Computed properties of BaHSeBr (P63mc)

This crystal was built from BaHSI (P63mc; itself a constructed crystal) by replacing S by Se, then replacing I by Br.

Structure relaxed by r2SCAN in the program VASP. Relaxed separately: the hybrid HSE06 (VASP) and PBEsol (GPAW).

Computing times, on virtual CPUs of a shared Intel Xeon server
Method | k-points | One run
r2SCAN (VASP) | 5×5×3 | not given
r2SCAN (GPAW) | 5×5×3 | 2 min on 2 CPUs
PBEsol (GPAW) | 5×5×3 | 45 s on 2 CPUs
revTPSS (VASP) | 5×5×3 | not given
r2SCANh (VASP) | 3×3×2 | not given
HSE06 (VASP) | 3×3×2 | not given
RPA@r2SCAN (VASP) | n/a | not given
One run is the wall time to compute the 8-atom cell from scratch, at fixed geometry with those k-points, plus any analysis of its bands, orbitals and charges, which differs between methods. Semilocal runs correct the energies, forces and stresses of r2SCANh (VASP) and HSE06 (VASP) for a coarse k-mesh, and a single run's time leaves them out. The RPA's time for a cell covers about twenty starts of its program, on the primitive cell and several k-meshes, which count as one run.

The formation energy's elemental references include the Br2 molecule. The HSE06 k-mesh is coarse, which can put its gap about 0.05 eV off.

Property | r2SCAN | HSE06 | PBEsol
Band gap (eV) | 3.46 | 4.29 | 2.81
Formation energy (eV/atom) | −1.564 | −1.495 | −1.363
Volume per atom (Å³) | 30.76 | 31.49 | 29.36
Bulk modulus (GPa) | 16 | n/a | n/a
Harmonic-mean electron mass (m_e) | 0.768 | n/a | 0.726
Harmonic-mean hole mass (m_e) | 1.68 | 1.68 | 1.48

In r2SCAN the gap is indirect; the valence edge is mainly Se p and Br p. LDA in the program VASP has no result, as its relaxation didn't settle in 14 steps. LDA in the program Quantum ESPRESSO has no result, as its relaxation didn't settle in 14 steps.

At 0 K, PBEsol finds almost no stiffness against one strain, though N12 in the program VASP finds no imaginary vibration at the zone centre. The RPA's numerical error is about 5 meV per atom in a crystal with a clear gap and 15 in one without, or at times three times that, so it doesn't resolve smaller differences. In RPA@r2SCAN (VASP), at the r2SCAN geometry, this crystal's formation energy from the elements is −1.547 eV/atom.

The crystal is hexagonal (P63mc). Its primitive cell in fractional coordinates:
a, b, c = 5.434, 5.434, 9.625 Å; α, β, γ = 90°, 90°, 120°
H 0 0 0.785
H 0 0 0.285
Se 0 0 0.9369
Se 0 0 0.4369
Br 0.3333 0.6667 0.6876
Br 0.6667 0.3333 0.1876
Ba 0.3333 0.6667 0.0331
Ba 0.6667 0.3333 0.5331

Ba has 4 Br at 3.33 to 3.47 and 3 Se at 3.27 Å; H has 3 Br at 3.27 and 1 Se at 1.46 Å.